Relaxed structures: Fm-3m Pd(100) on P63cm GdInO3(10-10)

10 cells of Pd(100) on 1 of GdInO3(10-10), with [01-3] along [1-210]; the film is strained by +2.6% and −0.2% in the plane and −1.8% along its normal. The learned potential PET-MAD placed the film on the substrate, for up to three pairs of terminations. DFT then relaxed up to 6 Å on each side of the interface, with the rest of the substrate held and the rest of the film rigid, and the same atoms of each slab alone.

The interface (Gd24In24O72Pd60), relaxed in r2SCAN+rVV10:
180
Lattice="6.3234 0 0 0 12.2973 0 0 0 44.8" pbc="T T F"
O 1.782 0.852 6.574
O 6.115 3.331 6.622
O 4.547 7.002 6.572
O 0.212 9.483 6.621
In 1.835 2.868 6.782
O 2.116 4.885 6.792
In 4.491 9.017 6.78
O 4.208 11.033 6.79
Gd 6.254 5.624 6.865
Gd 0.071 11.775 6.865
Gd 3.176 0.007 8.393
O 5.437 0.72 8.439
In 5.208 2.824 8.418
Gd 3.148 6.156 8.392
O 0.888 6.868 8.438
In 1.116 8.974 8.417
O 3.141 2.428 8.467
O 5.054 4.962 8.546
O 3.184 8.577 8.465
O 1.271 11.111 8.546
O 2.179 4.936 10.109
O 4.145 11.085 10.11
O 6.307 3.152 10.232
O 0.017 9.302 10.232
In 2.088 2.829 10.275
Gd 6.32 5.719 10.31
In 4.235 8.978 10.273
Gd 0.004 11.868 10.31
O 2.023 0.753 10.437
O 4.301 6.902 10.436
O 5.178 0.761 11.904
O 1.146 6.91 11.904
In 5.269 2.837 12.062
O 3.162 3.176 12.063
Gd 3.162 5.714 12.063
In 1.054 8.985 12.062
O 3.162 9.324 12.063
Gd 3.162 11.863 12.063
O 5.358 4.933 12.216
O 0.966 11.082 12.216
Gd 0 0.023 13.889
O 2.291 0.761 13.889
O 0 2.46 13.889
In 2.109 2.837 13.889
O 1.931 4.933 13.889
Gd 0 6.172 13.889
O 4.032 6.91 13.889
O 0 8.609 13.889
In 4.214 8.985 13.889
O 4.392 11.082 13.889
O 5.358 4.933 15.561
O 0.966 11.082 15.561
In 5.269 2.837 15.715
O 3.162 3.176 15.714
Gd 3.162 5.714 15.714
In 1.054 8.985 15.715
O 3.162 9.324 15.714
Gd 3.162 11.863 15.714
O 5.178 0.761 15.873
O 1.146 6.91 15.873
O 2.016 0.761 17.381
O 4.307 6.91 17.381
In 2.107 2.837 17.539
O 0 3.176 17.54
Gd 0 5.714 17.54
In 4.216 8.985 17.539
O 0 9.324 17.54
Gd 0 11.863 17.54
O 2.196 4.933 17.693
O 4.127 11.082 17.693
Gd 3.162 0.023 19.365
O 5.453 0.761 19.365
O 3.162 2.46 19.365
In 5.271 2.837 19.365
O 5.093 4.933 19.365
Gd 3.162 6.172 19.365
O 0.87 6.91 19.365
O 3.162 8.609 19.365
In 1.053 8.985 19.365
O 1.23 11.082 19.365
O 2.196 4.933 21.038
O 4.127 11.082 21.038
In 2.107 2.837 21.191
O 0 3.176 21.19
Gd 0 5.714 21.19
In 4.216 8.985 21.191
O 0 9.324 21.19
Gd 0 11.863 21.19
O 2.016 0.761 21.349
O 4.307 6.91 21.349
O 1.143 6.928 22.85
O 5.182 0.782 22.852
In 5.269 2.85 23.032
O 3.16 3.163 23.006
Gd 3.165 5.712 22.97
In 1.058 8.992 23.03
O 3.174 9.306 23.021
Gd 3.155 11.852 22.97
O 5.365 4.937 23.197
O 0.959 11.079 23.18
O 1.887 4.915 24.733
O 2.253 0.745 24.789
In 2.099 2.819 24.844
O 4.067 6.883 24.804
O 4.405 11.083 24.752
Gd 6.286 0.056 24.873
O 6.309 2.486 24.878
Gd 0.03 6.21 24.894
O 0.017 8.624 24.87
In 4.241 8.971 24.864
Gd 3.174 5.605 26.442
O 3.241 3.295 26.522
O 0.94 11.15 26.538
Gd 3.139 11.82 26.457
O 3.171 9.479 26.587
O 4.998 0.785 26.735
In 5.327 2.934 26.729
O 5.427 5.094 26.682
O 1.441 6.97 26.678
In 1.073 9.037 26.719
Pd 4.906 5.996 28.729
Pd 2.239 7.184 28.75
Pd 3.634 9.661 28.687
Pd 0.973 10.995 28.706
Pd 4.88 12.242 28.738
Pd 3.493 3.476 28.796
Pd 1.033 4.699 28.821
Pd 2.286 1.088 28.913
Pd 6.03 8.467 28.881
Pd 6.202 2.297 29.053
Pd 2.928 5.382 30.722
Pd 0.392 6.608 30.748
Pd 4.122 7.801 30.677
Pd 1.655 9.106 30.688
Pd 5.412 10.337 30.687
Pd 2.943 11.494 30.694
Pd 0.43 0.393 30.823
Pd 4.19 1.684 30.794
Pd 1.704 2.957 30.849
Pd 5.409 4.178 30.763
Pd 4.802 6.018 32.645
Pd 2.269 7.242 32.642
Pd 6.054 8.467 32.61
Pd 3.547 9.666 32.619
Pd 2.308 1.05 32.67
Pd 6.083 2.304 32.658
Pd 3.56 3.55 32.685
Pd 1.011 4.791 32.668
Pd 1.03 10.875 32.663
Pd 4.819 12.113 32.657
Pd 0.387 0.46 34.548
Pd 4.181 1.689 34.548
Pd 1.652 2.919 34.548
Pd 5.446 4.149 34.548
Pd 2.917 5.378 34.548
Pd 0.387 6.608 34.548
Pd 4.181 7.838 34.548
Pd 1.652 9.068 34.548
Pd 5.446 10.297 34.548
Pd 2.917 11.527 34.548
Pd 2.284 1.074 36.441
Pd 6.078 2.304 36.441
Pd 3.549 3.534 36.441
Pd 1.019 4.763 36.441
Pd 4.813 5.993 36.441
Pd 2.284 7.223 36.441
Pd 6.078 8.453 36.441
Pd 3.549 9.682 36.441
Pd 1.019 10.912 36.441
Pd 4.813 12.142 36.441
Pd 0.388 0.459 38.323
Pd 4.182 1.689 38.323
Pd 1.652 2.918 38.323
Pd 5.446 4.148 38.323
Pd 2.917 5.378 38.323
Pd 0.388 6.608 38.323
Pd 4.182 7.837 38.323
Pd 1.652 9.067 38.323
Pd 5.446 10.297 38.323
Pd 2.917 11.527 38.323

The strained slab of Fm-3m Pd(100) alone (Pd60), relaxed in r2SCAN+rVV10:
60
Lattice="6.3234 0 0 0 12.2973 0 0 0 23.04" pbc="T T F"
Pd 2.283 1.075 6.8
Pd 6.08 2.301 6.797
Pd 3.549 3.531 6.801
Pd 1.018 4.76 6.8
Pd 4.811 5.991 6.799
Pd 2.282 7.221 6.798
Pd 6.076 8.452 6.795
Pd 3.546 9.683 6.797
Pd 1.016 10.913 6.798
Pd 4.812 12.14 6.799
Pd 0.384 0.458 8.683
Pd 4.18 1.687 8.683
Pd 1.648 2.917 8.684
Pd 5.443 4.146 8.683
Pd 2.912 5.377 8.682
Pd 0.383 6.608 8.68
Pd 4.178 7.837 8.68
Pd 1.647 9.066 8.68
Pd 5.442 10.295 8.681
Pd 2.912 11.525 8.682
Pd 2.28 1.07 10.576
Pd 6.074 2.301 10.577
Pd 3.544 3.531 10.575
Pd 1.015 4.762 10.575
Pd 4.808 5.991 10.575
Pd 2.279 7.221 10.574
Pd 6.073 8.45 10.575
Pd 3.543 9.679 10.575
Pd 1.015 10.908 10.575
Pd 4.809 12.138 10.576
Pd 0.382 0.456 12.469
Pd 4.176 1.685 12.469
Pd 1.647 2.915 12.469
Pd 5.441 4.145 12.469
Pd 2.911 5.374 12.469
Pd 0.382 6.604 12.469
Pd 4.176 7.834 12.469
Pd 1.647 9.064 12.469
Pd 5.441 10.293 12.469
Pd 2.911 11.523 12.469
Pd 2.279 1.07 14.362
Pd 6.073 2.3 14.362
Pd 3.543 3.53 14.362
Pd 1.014 4.76 14.362
Pd 4.808 5.989 14.362
Pd 2.279 7.219 14.362
Pd 6.073 8.449 14.362
Pd 3.543 9.678 14.362
Pd 1.014 10.908 14.362
Pd 4.808 12.138 14.362
Pd 0.382 0.455 16.245
Pd 4.176 1.685 16.245
Pd 1.647 2.914 16.245
Pd 5.441 4.144 16.245
Pd 2.912 5.374 16.245
Pd 0.382 6.604 16.245
Pd 4.176 7.833 16.245
Pd 1.647 9.063 16.245
Pd 5.441 10.293 16.245
Pd 2.912 11.523 16.245

The interface (Gd24In24O72Pd60), relaxed in r2SCAN+rVV10:
180
Lattice="6.3234 0 0 0 12.2973 0 0 0 44.8" pbc="T T F"
O 6.111 2.388 6.599
O 1.763 4.905 6.59
O 0.217 8.538 6.598
O 4.56 11.054 6.587
O 2.151 0.878 6.74
O 4.176 7.028 6.739
Gd 6.288 0.131 6.848
In 1.828 2.886 6.752
Gd 0.037 6.282 6.849
In 4.498 9.035 6.752
O 5.348 4.986 8.288
O 0.976 11.136 8.287
In 5.19 2.866 8.392
O 3.13 3.252 8.434
Gd 3.17 5.736 8.36
In 1.133 9.016 8.392
O 3.194 9.402 8.435
Gd 3.153 11.885 8.361
O 5.151 0.749 8.632
O 1.173 6.899 8.633
O 2.019 0.765 10.082
O 4.304 6.914 10.081
In 2.086 2.851 10.243
O 6.301 3.185 10.2
In 4.238 8.999 10.242
O 0.024 9.335 10.2
Gd 6.323 5.702 10.275
Gd 0 11.851 10.275
O 2.185 4.951 10.39
O 4.139 11.099 10.391
Gd 3.162 0.023 12.034
O 5.453 0.761 12.034
O 3.162 2.46 12.034
In 5.271 2.837 12.034
O 5.093 4.933 12.034
Gd 3.162 6.172 12.034
O 0.87 6.91 12.034
O 3.162 8.609 12.034
In 1.053 8.985 12.034
O 1.23 11.082 12.034
O 2.196 4.933 13.706
O 4.127 11.082 13.706
In 2.107 2.837 13.86
O 0 3.176 13.859
Gd 0 5.714 13.859
In 4.216 8.985 13.86
O 0 9.324 13.859
Gd 0 11.863 13.859
O 2.016 0.761 14.018
O 4.307 6.91 14.018
O 5.178 0.761 15.525
O 1.146 6.91 15.525
In 5.269 2.837 15.684
O 3.162 3.176 15.684
Gd 3.162 5.714 15.684
In 1.054 8.985 15.684
O 3.162 9.324 15.684
Gd 3.162 11.863 15.684
O 5.358 4.933 15.837
O 0.966 11.082 15.837
Gd 0 0.023 17.51
O 2.291 0.761 17.51
O 0 2.46 17.51
In 2.109 2.837 17.51
O 1.931 4.933 17.51
Gd 0 6.172 17.51
O 4.032 6.91 17.51
O 0 8.609 17.51
In 4.214 8.985 17.51
O 4.392 11.082 17.51
O 5.358 4.933 19.182
O 0.966 11.082 19.182
In 5.269 2.837 19.336
O 3.162 3.176 19.335
Gd 3.162 5.714 19.335
In 1.054 8.985 19.336
O 3.162 9.324 19.335
Gd 3.162 11.863 19.335
O 5.178 0.761 19.494
O 1.146 6.91 19.494
O 2.016 0.761 21.002
O 4.307 6.91 21.002
In 2.107 2.837 21.16
O 0 3.176 21.161
Gd 0 5.714 21.161
In 4.216 8.985 21.16
O 0 9.324 21.161
Gd 0 11.863 21.161
O 2.196 4.933 21.314
O 4.127 11.082 21.314
Gd 3.147 0.041 22.935
Gd 3.169 6.195 22.936
O 5.449 0.784 22.993
O 3.148 2.452 22.993
In 5.26 2.854 23.008
O 5.107 4.934 22.992
O 0.871 6.923 22.967
O 3.179 8.614 23.005
In 1.058 8.993 23.01
O 1.213 11.086 22.995
O 2.202 4.886 24.544
O 4.109 11.07 24.582
In 2.091 2.817 24.844
Gd 0.055 5.735 24.823
O 0.004 9.339 24.834
Gd 6.269 11.864 24.826
O 1.974 0.751 24.933
O 6.302 3.198 24.867
O 4.36 6.877 24.925
In 4.245 8.962 24.85
O 1.445 6.978 26.144
Gd 3.21 5.664 26.407
Gd 3.096 11.822 26.434
O 5.014 0.742 26.456
O 3.24 3.338 26.533
O 3.198 9.47 26.604
In 5.304 2.826 26.703
In 1.091 8.925 26.678
O 0.948 11.086 26.735
O 5.491 5.053 26.933
Pd 0.977 4.68 28.714
Pd 3.649 9.614 28.68
Pd 4.867 12.207 28.702
Pd 3.419 3.426 28.756
Pd 4.842 6 28.768
Pd 2.231 7.171 28.787
Pd 0.969 10.919 28.784
Pd 2.251 1.032 28.916
Pd 6.056 8.419 28.869
Pd 6.164 2.25 29.044
Pd 5.381 4.14 30.734
Pd 2.883 5.336 30.698
Pd 0.391 6.553 30.739
Pd 4.147 7.762 30.694
Pd 1.658 9.057 30.71
Pd 5.398 10.281 30.7
Pd 2.944 11.452 30.697
Pd 0.395 0.358 30.825
Pd 4.16 1.646 30.776
Pd 1.67 2.931 30.822
Pd 6.058 2.272 32.647
Pd 4.79 5.964 32.635
Pd 2.265 7.189 32.641
Pd 6.05 8.419 32.613
Pd 3.537 9.626 32.63
Pd 2.286 1.018 32.658
Pd 3.535 3.511 32.667
Pd 0.991 4.745 32.665
Pd 1.018 10.839 32.657
Pd 4.8 12.08 32.656
Pd 0.371 0.419 34.542
Pd 4.165 1.648 34.542
Pd 1.636 2.878 34.542
Pd 5.43 4.108 34.542
Pd 2.901 5.338 34.542
Pd 0.371 6.567 34.542
Pd 4.165 7.797 34.542
Pd 1.636 9.027 34.542
Pd 5.43 10.256 34.542
Pd 2.901 11.486 34.542
Pd 2.268 1.033 36.435
Pd 6.062 2.263 36.435
Pd 3.533 3.493 36.435
Pd 1.003 4.723 36.435
Pd 4.797 5.952 36.435
Pd 2.268 7.182 36.435
Pd 6.062 8.412 36.435
Pd 3.533 9.642 36.435
Pd 1.003 10.871 36.435
Pd 4.797 12.101 36.435
Pd 0.372 0.418 38.318
Pd 4.166 1.648 38.318
Pd 1.636 2.878 38.318
Pd 5.43 4.107 38.318
Pd 2.901 5.337 38.318
Pd 0.372 6.567 38.318
Pd 4.166 7.797 38.318
Pd 1.636 9.026 38.318
Pd 5.43 10.256 38.318
Pd 2.901 11.486 38.318

The interface (Gd24In24O72Pd60), relaxed in r2SCAN+rVV10:
180
Lattice="6.3234 0 0 0 12.2973 0 0 0 44.8" pbc="T T F"
O 2.953 3.292 6.634
O 5.258 4.834 6.566
O 3.373 9.444 6.632
O 1.067 10.982 6.566
O 4.979 0.798 6.823
In 5.002 2.816 6.787
O 1.348 6.947 6.821
In 1.323 8.965 6.787
Gd 3.159 5.589 6.875
Gd 3.165 11.741 6.876
O 2.02 0.693 8.306
O 4.304 6.84 8.303
In 2.037 2.797 8.423
Gd 6.32 5.708 8.408
In 4.288 8.945 8.421
Gd 0.003 11.856 8.408
O 6.298 3.138 8.486
O 0.027 9.289 8.486
O 2.158 4.936 8.684
O 4.165 11.084 8.684
O 3.138 2.443 10.239
O 3.187 8.591 10.237
Gd 3.164 0.028 10.309
O 5.447 0.756 10.283
In 5.244 2.835 10.288
O 5.098 4.943 10.258
Gd 3.159 6.177 10.309
O 0.877 6.904 10.282
In 1.081 8.984 10.288
O 1.227 11.092 10.26
O 2.196 4.933 11.917
O 4.127 11.082 11.917
In 2.107 2.837 12.071
O 0 3.176 12.07
Gd 0 5.714 12.07
In 4.216 8.985 12.071
O 0 9.324 12.07
Gd 0 11.863 12.07
O 2.016 0.761 12.229
O 4.307 6.91 12.229
O 5.178 0.761 13.737
O 1.146 6.91 13.737
In 5.269 2.837 13.895
O 3.162 3.176 13.896
Gd 3.162 5.714 13.896
In 1.054 8.985 13.895
O 3.162 9.324 13.896
Gd 3.162 11.863 13.896
O 5.358 4.933 14.049
O 0.966 11.082 14.049
Gd 0 0.023 15.721
O 2.291 0.761 15.721
O 0 2.46 15.721
In 2.109 2.837 15.721
O 1.931 4.933 15.721
Gd 0 6.172 15.721
O 4.032 6.91 15.721
O 0 8.609 15.721
In 4.214 8.985 15.721
O 4.392 11.082 15.721
O 5.358 4.933 17.393
O 0.966 11.082 17.393
In 5.269 2.837 17.547
O 3.162 3.176 17.547
Gd 3.162 5.714 17.547
In 1.054 8.985 17.547
O 3.162 9.324 17.547
Gd 3.162 11.863 17.547
O 5.178 0.761 17.706
O 1.146 6.91 17.706
O 2.016 0.761 19.213
O 4.307 6.91 19.213
In 2.107 2.837 19.371
O 0 3.176 19.372
Gd 0 5.714 19.372
In 4.216 8.985 19.371
O 0 9.324 19.372
Gd 0 11.863 19.372
O 2.196 4.933 19.525
O 4.127 11.082 19.525
Gd 3.162 0.023 21.197
O 5.453 0.761 21.197
O 3.162 2.46 21.197
In 5.271 2.837 21.197
O 5.093 4.933 21.197
Gd 3.162 6.172 21.197
O 0.87 6.91 21.197
O 3.162 8.609 21.197
In 1.053 8.985 21.197
O 1.23 11.082 21.197
O 2.192 4.916 22.864
O 4.127 11.064 22.867
In 2.094 2.831 23.043
O 6.301 3.175 23.032
Gd 6.321 5.698 22.979
In 4.226 8.977 23.043
O 0.012 9.331 23.018
Gd 0.004 11.854 22.976
O 2.034 0.765 23.186
O 4.289 6.912 23.203
O 5.169 0.777 24.621
O 1.177 6.942 24.597
In 1.089 9.023 24.848
In 5.212 2.871 24.863
O 3.119 3.219 24.885
O 5.326 4.972 24.943
Gd 3.126 5.694 24.905
O 3.197 9.348 24.892
O 0.998 11.111 24.935
Gd 3.197 11.85 24.888
Gd 6.283 6.312 26.431
Gd 0.045 0.104 26.453
O 6.264 8.597 26.53
O 2.249 0.786 26.566
O 6.293 2.416 26.588
O 1.705 4.961 26.637
In 2.062 2.895 26.738
O 4.025 6.84 26.72
In 4.182 8.996 26.748
O 4.504 11.144 26.705
Pd 2.195 0.934 28.719
Pd 5.85 2.268 28.694
Pd 0.927 4.751 28.746
Pd 4.585 5.933 28.739
Pd 4.614 11.982 28.736
Pd 2.137 7.236 28.816
Pd 6.002 8.455 28.805
Pd 3.453 3.466 28.887
Pd 0.882 10.845 28.923
Pd 3.29 9.639 29.063
Pd 0.221 0.44 30.7
Pd 4.076 1.598 30.695
Pd 1.506 2.83 30.692
Pd 5.363 4.133 30.681
Pd 0.243 6.548 30.727
Pd 2.769 5.327 30.752
Pd 4.081 7.754 30.768
Pd 5.301 10.249 30.8
Pd 2.738 11.541 30.831
Pd 1.464 8.974 30.855
Pd 5.941 2.269 32.625
Pd 3.433 3.468 32.615
Pd 0.894 4.693 32.648
Pd 4.686 5.917 32.649
Pd 2.134 1.061 32.668
Pd 2.156 7.143 32.674
Pd 5.929 8.384 32.69
Pd 3.407 9.63 32.664
Pd 0.859 10.884 32.675
Pd 4.671 12.119 32.663
Pd 0.249 0.409 34.553
Pd 4.043 1.639 34.553
Pd 1.513 2.869 34.553
Pd 5.307 4.098 34.553
Pd 2.778 5.328 34.553
Pd 0.249 6.558 34.553
Pd 4.043 7.787 34.553
Pd 1.513 9.017 34.553
Pd 5.307 10.247 34.553
Pd 2.778 11.477 34.553
Pd 2.146 1.024 36.446
Pd 5.94 2.254 36.446
Pd 3.41 3.483 36.446
Pd 0.881 4.713 36.446
Pd 4.675 5.943 36.446
Pd 2.146 7.173 36.446
Pd 5.94 8.402 36.446
Pd 3.41 9.632 36.446
Pd 0.881 10.862 36.446
Pd 4.675 12.092 36.446
Pd 0.249 0.409 38.329
Pd 4.043 1.638 38.329
Pd 1.514 2.868 38.329
Pd 5.308 4.098 38.329
Pd 2.778 5.328 38.329
Pd 0.249 6.557 38.329
Pd 4.043 7.787 38.329
Pd 1.514 9.017 38.329
Pd 5.308 10.246 38.329
Pd 2.778 11.476 38.329
